Relaxed structures: Ni5Ge3

In Ni5Ge3, one Ge atom in 12 was replaced by Al, Si or Sb. All runs used one cell of 32 atoms, in which the atoms and the lattice relaxed.

Ni5Ge3 (P63/mcm), relaxed in r2SCAN:
{"group": "P6_3/mcm", "cell": {"a": 6.85, "c": 4.833}, "sites": [["Ge", "6g", 0, 0.3797, 0.75], ["Ni", "4d", "1/3", "2/3", 0], ["Ni", "6g", 0, 0.2701, 0.25]]}

Ni5Ge3 (P63/mcm), relaxed in PBEsol:
{"group": "P6_3/mcm", "cell": {"a": 6.824, "c": 4.798}, "sites": [["Ge", "6g", 0, 0.3831, 0.75], ["Ni", "4d", "1/3", "2/3", 0], ["Ni", "6g", 0, 0.262, 0.25]]}

Ni5Ge3 (P63/mcm), relaxed in HSE06:
{"group": "P6_3/mcm", "cell": {"a": 6.813, "c": 4.831}, "sites": [["Ge", "6g", 0, 0.3834, 0.75], ["Ni", "4d", "1/3", "2/3", 0], ["Ni", "6g", 0, 0.2627, 0.25]]}

Ni5Ge3 (P63/mcm), relaxed in HISS:
{"group": "P6_3/mcm", "cell": {"a": 6.763, "c": 4.807}, "sites": [["Ge", "6g", 0, 0.3838, 0.75], ["Ni", "4d", "1/3", "2/3", 0], ["Ni", "6g", 0, 0.2624, 0.25]]}

Al substituting for Ge in Ni5Ge3 (P63/mcm), 1 in 12, relaxed in r2SCAN:
{"group": "Amm2", "cell": {"a": 9.621, "b": 11.874, "c": 6.838}, "sites": [["Al", "2b", 0.5, 0, 0.6092], ["Ge", "2a", 0, 0, 0.6198], ["Ge", "4c", 0.2559, 0, 0.3829], ["Ge", "4d", 0, 0.1901, 0.1904], ["Ge", "4e", 0.5, 0.1921, 0.1923], ["Ge", "8f", 0.251, 0.1893, 0.8101], ["Ni", "2a", 0, 0, 0.2697], ["Ni", "2b", 0.5, 0, 0.2512], ["Ni", "4c", 0.2527, 0, 0.7332], ["Ni", "4d", 0, 0.1342, 0.8656], ["Ni", "4e", 0.5, 0.1317, 0.8686], ["Ni", "8f", 0.1251, 0.1663, 0.4999], ["Ni", "8f", 0.2491, 0.1339, 0.1356], ["Ni", "8f", 0.3747, 0.1685, 0.5004]]}

Al substituting for Ge in Ni5Ge3 (P63/mcm), 1 in 12, relaxed in PBEsol:
{"group": "Amm2", "cell": {"a": 9.562, "b": 11.827, "c": 6.812}, "sites": [["Al", "2b", 0.5, 0, 0.6081], ["Ge", "2a", 0, 0, 0.6157], ["Ge", "4c", 0.256, 0, 0.3861], ["Ge", "4d", 0, 0.1918, 0.1912], ["Ge", "4e", 0.5, 0.1936, 0.1949], ["Ge", "8f", 0.2506, 0.191, 0.8085], ["Ni", "2a", 0, 0, 0.2611], ["Ni", "2b", 0.5, 0, 0.243], ["Ni", "4c", 0.252, 0, 0.741], ["Ni", "4d", 0, 0.1301, 0.869], ["Ni", "4e", 0.5, 0.1278, 0.8737], ["Ni", "8f", 0.1251, 0.1662, 0.4991], ["Ni", "8f", 0.2492, 0.1298, 0.1314], ["Ni", "8f", 0.3746, 0.1687, 0.5011]]}

Al substituting for Ge in Ni5Ge3 (P63/mcm), 1 in 12, relaxed in HSE06:
{"group": "Amm2", "cell": {"a": 9.605, "b": 11.824, "c": 6.811}, "sites": [["Al", "2b", 0.5, 0, 0.6118], ["Ge", "2a", 0, 0, 0.615], ["Ge", "4c", 0.2551, 0, 0.3858], ["Ge", "4d", 0, 0.1918, 0.1912], ["Ge", "4e", 0.5, 0.1927, 0.1942], ["Ge", "8f", 0.2507, 0.191, 0.8081], ["Ni", "2a", 0, 0, 0.2607], ["Ni", "2b", 0.5, 0, 0.2504], ["Ni", "4c", 0.2513, 0, 0.7401], ["Ni", "4d", 0, 0.1302, 0.8687], ["Ni", "4e", 0.5, 0.131, 0.8718], ["Ni", "8f", 0.125, 0.1665, 0.499], ["Ni", "8f", 0.2496, 0.1301, 0.1312], ["Ni", "8f", 0.3746, 0.168, 0.5013]]}

Al substituting for Ge in Ni5Ge3 (P63/mcm), 1 in 12, relaxed in HISS:
{"group": "Amm2", "cell": {"a": 9.56, "b": 11.74, "c": 6.763}, "sites": [["Al", "2b", 0.5, 0, 0.6129], ["Ge", "2a", 0, 0, 0.6146], ["Ge", "4c", 0.2547, 0, 0.386], ["Ge", "4d", 0, 0.1919, 0.191], ["Ge", "4e", 0.5, 0.1927, 0.1945], ["Ge", "8f", 0.2507, 0.1913, 0.8077], ["Ni", "2a", 0, 0, 0.2605], ["Ni", "2b", 0.5, 0, 0.2521], ["Ni", "4c", 0.251, 0, 0.7403], ["Ni", "4d", 0, 0.1304, 0.8685], ["Ni", "4e", 0.5, 0.1316, 0.8721], ["Ni", "8f", 0.1249, 0.1665, 0.4987], ["Ni", "8f", 0.2498, 0.13, 0.1308], ["Ni", "8f", 0.3745, 0.1678, 0.5015]]}

Si substituting for Ge in Ni5Ge3 (P63/mcm), 1 in 12, relaxed in r2SCAN:
{"group": "Amm2", "cell": {"a": 9.655, "b": 11.824, "c": 6.83}, "sites": [["Ge", "2b", 0.5, 0, 0.6225], ["Ge", "4c", 0.2506, 0, 0.3827], ["Ge", "4d", 0, 0.1899, 0.1865], ["Ge", "4e", 0.5, 0.1898, 0.191], ["Ge", "8f", 0.2498, 0.19, 0.8102], ["Ni", "2a", 0, 0, 0.2728], ["Ni", "2b", 0.5, 0, 0.2719], ["Ni", "4c", 0.2298, 0, 0.7332], ["Ni", "4d", 0, 0.1305, 0.8578], ["Ni", "4e", 0.5, 0.1346, 0.8661], ["Ni", "8f", 0.1239, 0.1644, 0.5], ["Ni", "8f", 0.249, 0.1342, 0.135], ["Ni", "8f", 0.3748, 0.167, 0.5017], ["Si", "2a", 0, 0, 0.6109]]}

Si substituting for Ge in Ni5Ge3 (P63/mcm), 1 in 12, relaxed in PBEsol:
{"group": "Amm2", "cell": {"a": 9.587, "b": 11.786, "c": 6.805}, "sites": [["Ge", "2b", 0.5, 0, 0.6188], ["Ge", "4c", 0.2507, 0, 0.3856], ["Ge", "4d", 0, 0.1912, 0.1887], ["Ge", "4e", 0.5, 0.1913, 0.1918], ["Ge", "8f", 0.25, 0.1918, 0.8085], ["Ni", "2a", 0, 0, 0.2673], ["Ni", "2b", 0.5, 0, 0.2636], ["Ni", "4c", 0.2313, 0, 0.7405], ["Ni", "4d", 0, 0.1274, 0.8626], ["Ni", "4e", 0.5, 0.1309, 0.8691], ["Ni", "8f", 0.124, 0.1642, 0.5009], ["Ni", "8f", 0.2487, 0.1302, 0.1307], ["Ni", "8f", 0.3749, 0.1672, 0.5008], ["Si", "2a", 0, 0, 0.6101]]}

Si substituting for Ge in Ni5Ge3 (P63/mcm), 1 in 12, relaxed in HSE06:
{"group": "Amm2", "cell": {"a": 9.65, "b": 11.76, "c": 6.799}, "sites": [["Ge", "2a", 0, 0, 0.6167], ["Ge", "4c", 0.2497, 0, 0.3855], ["Ge", "4d", 0, 0.1916, 0.1913], ["Ge", "4e", 0.5, 0.191, 0.1896], ["Ge", "8f", 0.2502, 0.1918, 0.8083], ["Ni", "2a", 0, 0, 0.2631], ["Ni", "2b", 0.5, 0, 0.2708], ["Ni", "4c", 0.2663, 0, 0.7388], ["Ni", "4d", 0, 0.1307, 0.8681], ["Ni", "4e", 0.5, 0.1283, 0.8627], ["Ni", "8f", 0.1251, 0.1672, 0.5001], ["Ni", "8f", 0.2512, 0.1307, 0.1311], ["Ni", "8f", 0.376, 0.1644, 0.5018], ["Si", "2b", 0.5, 0, 0.6123]]}

Si substituting for Ge in Ni5Ge3 (P63/mcm), 1 in 12, relaxed in HISS:
{"group": "Amm2", "cell": {"a": 9.6, "b": 11.675, "c": 6.752}, "sites": [["Ge", "2b", 0.5, 0, 0.6163], ["Ge", "4c", 0.2501, 0, 0.386], ["Ge", "4d", 0, 0.1912, 0.1901], ["Ge", "4e", 0.5, 0.1917, 0.1912], ["Ge", "8f", 0.2498, 0.1921, 0.808], ["Ni", "2a", 0, 0, 0.2707], ["Ni", "2b", 0.5, 0, 0.2633], ["Ni", "4c", 0.235, 0, 0.7392], ["Ni", "4d", 0, 0.1284, 0.8631], ["Ni", "4e", 0.5, 0.1308, 0.8679], ["Ni", "8f", 0.124, 0.1645, 0.5019], ["Ni", "8f", 0.2486, 0.1304, 0.1307], ["Ni", "8f", 0.3748, 0.1672, 0.4998], ["Si", "2a", 0, 0, 0.6126]]}

Sb substituting for Ge in Ni5Ge3 (P63/mcm), 1 in 12, relaxed in r2SCAN:
{"group": "Amm2", "cell": {"a": 9.735, "b": 12.02, "c": 6.869}, "sites": [["Ge", "2a", 0, 0, 0.6138], ["Ge", "4c", 0.2485, 0, 0.3743], ["Ge", "4d", 0, 0.1897, 0.1857], ["Ge", "4e", 0.5, 0.1893, 0.1975], ["Ge", "8f", 0.247, 0.189, 0.8105], ["Ni", "2a", 0, 0, 0.264], ["Ni", "2b", 0.5, 0, 0.2638], ["Ni", "4c", 0.234, 0, 0.7272], ["Ni", "4d", 0, 0.1364, 0.8593], ["Ni", "4e", 0.5, 0.1452, 0.8773], ["Ni", "8f", 0.1244, 0.1656, 0.496], ["Ni", "8f", 0.2498, 0.1378, 0.1372], ["Ni", "8f", 0.3728, 0.1705, 0.5019], ["Sb", "2b", 0.5, 0, 0.6335]]}

Sb substituting for Ge in Ni5Ge3 (P63/mcm), 1 in 12, relaxed in PBEsol:
{"group": "Amm2", "cell": {"a": 9.659, "b": 11.969, "c": 6.847}, "sites": [["Ge", "2a", 0, 0, 0.6098], ["Ge", "4c", 0.2488, 0, 0.3773], ["Ge", "4d", 0, 0.1915, 0.1874], ["Ge", "4e", 0.5, 0.1911, 0.1995], ["Ge", "8f", 0.2469, 0.1903, 0.809], ["Ni", "2a", 0, 0, 0.255], ["Ni", "2b", 0.5, 0, 0.2554], ["Ni", "4c", 0.2334, 0, 0.7354], ["Ni", "4d", 0, 0.1321, 0.8635], ["Ni", "4e", 0.5, 0.1414, 0.8813], ["Ni", "8f", 0.1244, 0.1654, 0.496], ["Ni", "8f", 0.2496, 0.1344, 0.1337], ["Ni", "8f", 0.3728, 0.171, 0.5016], ["Sb", "2b", 0.5, 0, 0.63]]}

Sb substituting for Ge in Ni5Ge3 (P63/mcm), 1 in 12, relaxed in HSE06:
{"group": "Amm2", "cell": {"a": 9.743, "b": 11.921, "c": 6.834}, "sites": [["Ge", "2a", 0, 0, 0.615], ["Ge", "4c", 0.247, 0, 0.3778], ["Ge", "4d", 0, 0.1912, 0.1895], ["Ge", "4e", 0.5, 0.1923, 0.1978], ["Ge", "8f", 0.2467, 0.1911, 0.8086], ["Ni", "2a", 0, 0, 0.261], ["Ni", "2b", 0.5, 0, 0.2528], ["Ni", "4c", 0.2379, 0, 0.7347], ["Ni", "4d", 0, 0.1336, 0.8653], ["Ni", "4e", 0.5, 0.1388, 0.8797], ["Ni", "8f", 0.1244, 0.1655, 0.4984], ["Ni", "8f", 0.2501, 0.134, 0.1331], ["Ni", "8f", 0.3729, 0.1706, 0.4994], ["Sb", "2b", 0.5, 0, 0.6238]]}

Sb substituting for Ge in Ni5Ge3 (P63/mcm), 1 in 12, relaxed in HISS:
{"group": "Amm2", "cell": {"a": 9.692, "b": 11.831, "c": 6.782}, "sites": [["Ge", "2a", 0, 0, 0.6145], ["Ge", "4c", 0.2466, 0, 0.3781], ["Ge", "4d", 0, 0.1917, 0.1903], ["Ge", "4e", 0.5, 0.1925, 0.1976], ["Ge", "8f", 0.2466, 0.1914, 0.8084], ["Ni", "2a", 0, 0, 0.2597], ["Ni", "2b", 0.5, 0, 0.2526], ["Ni", "4c", 0.2388, 0, 0.7351], ["Ni", "4d", 0, 0.1327, 0.8665], ["Ni", "4e", 0.5, 0.1383, 0.8794], ["Ni", "8f", 0.1244, 0.1655, 0.4987], ["Ni", "8f", 0.2496, 0.1338, 0.1328], ["Ni", "8f", 0.3729, 0.1704, 0.4992], ["Sb", "2b", 0.5, 0, 0.6227]]}
